Relaxed structures from a DFT study of the gas-phase reaction Hf(CH3O)3Cp + Si(OH)(NH2)3 → Hf(OSi(NH2)3)(CH3O)2Cp + CH3OH; second reactant: a molecular model of a silanol on nitride, surface modeled: silicon nitride

They can include metastable forms and fragments. Learned potentials proposed many of the starting structures.

A free molecule (7 C, 17 H, 1 Hf, 3 N, 3 O and 1 Si atoms, singlet), relaxed in ωB97X-D3(BJ):
32
pbc="F F F"
Hf -0.36 -0.141 0.699
C -1.963 -1.972 2.865
H -2.987 -1.658 2.585
H -1.895 -3.067 2.735
H -1.821 -1.747 3.938
O -1.004 -1.323 2.093
C 1.472 2.221 2.038
H 0.855 3.093 1.752
H 1.546 2.201 3.14
H 2.489 2.384 1.635
O 0.931 1.033 1.555
C -2.64 0.951 0.684
H -3.208 0.966 1.614
C -1.719 1.936 0.252
H -1.454 2.845 0.791
C -1.176 1.517 -0.992
H -0.404 2.034 -1.563
C -1.774 0.277 -1.334
H -1.541 -0.324 -2.212
C -2.67 -0.079 -0.295
H -3.268 -0.99 -0.247
N 2.835 -2.341 -1.697
H 3.022 -2.83 -0.837
H 3.603 -2.401 -2.346
Si 1.761 -1.005 -1.698
N 2.322 0.607 -1.409
H 2.996 1.017 -2.038
H 2.514 0.871 -0.453
N 1.164 -0.924 -3.301
H 0.711 -0.1 -3.661
H 0.938 -1.756 -3.819
O 0.725 -1.292 -0.476

The products' complex (8 C, 21 H, 1 Hf, 3 N, 4 O and 1 Si atoms, singlet), relaxed in ωB97X-D3(BJ):
38
pbc="F F F"
Hf -0.313 0.651 -0.29
C -0.018 2.947 1.791
H 0.473 2.283 2.529
H -1.068 3.089 2.119
H 0.479 3.933 1.835
O 0.052 2.416 0.505
C 0.45 2.557 -2.626
H 1.273 2.592 -3.364
H -0.488 2.8 -3.163
H 0.623 3.346 -1.872
O 0.377 1.292 -2.032
C 0.622 -1.504 -2.724
H -0.298 -1.171 -3.221
H 0.8 -2.567 -2.955
H 1.452 -0.886 -3.099
O 0.453 -1.333 -1.32
C -2.689 1.42 0.096
H -2.819 2.483 0.299
C -2.675 0.815 -1.185
H -2.81 1.326 -2.138
C -2.427 -0.571 -1.007
H -2.341 -1.314 -1.8
C -2.284 -0.819 0.38
H -2.051 -1.778 0.84
C -2.444 0.412 1.063
H -2.36 0.564 2.139
N 2.466 -2.116 0.338
H 2.849 -3.049 0.42
H 3.217 -1.479 0.094
Si 1.47 -1.578 1.697
N 2.241 -1.213 3.175
H 2.744 -1.893 3.72
H 2.482 -0.263 3.405
N 0.512 -2.973 1.985
H -0.043 -3.022 2.826
H 0.064 -3.452 1.219
O 0.79 -0.231 1.153
H 1.239 -1.714 -0.83

The reactants' complex (8 C, 21 H, 1 Hf, 3 N, 4 O and 1 Si atoms, singlet), relaxed in ωB97X-D3(BJ):
38
pbc="F F F"
Hf -0.186 0.318 0.582
C 0.961 2.864 1.937
H 0.634 2.438 2.904
H 0.269 3.69 1.68
H 1.966 3.304 2.075
O 0.986 1.891 0.929
C -1.503 -0.061 3.557
H -1.343 -1.079 3.959
H -1.3 0.658 4.371
H -2.575 0.026 3.29
O -0.682 0.179 2.464
C 0.226 -2.587 1.587
H 0.526 -2.257 2.596
H 0.767 -3.521 1.352
H -0.855 -2.822 1.618
O 0.518 -1.603 0.623
C -1.96 1.857 -0.381
H -1.865 2.922 -0.169
C -1.385 1.173 -1.482
H -0.782 1.639 -2.262
C -1.72 -0.203 -1.371
H -1.413 -1.007 -2.041
C -2.498 -0.367 -0.199
H -2.892 -1.31 0.179
C -2.646 0.905 0.41
H -3.174 1.111 1.341
N 0.84 -0.167 -3.734
H -0.121 0.119 -3.636
H 1.01 -0.522 -4.664
Si 1.698 -0.913 -2.454
N 3.27 -1.177 -3.047
H 3.788 -0.517 -3.6
H 3.808 -1.98 -2.767
N 1.576 0.241 -1.103
H 2.325 0.076 -0.435
H 1.684 1.21 -1.389
O 1.168 -2.317 -1.833
H 0.88 -2.211 -0.888
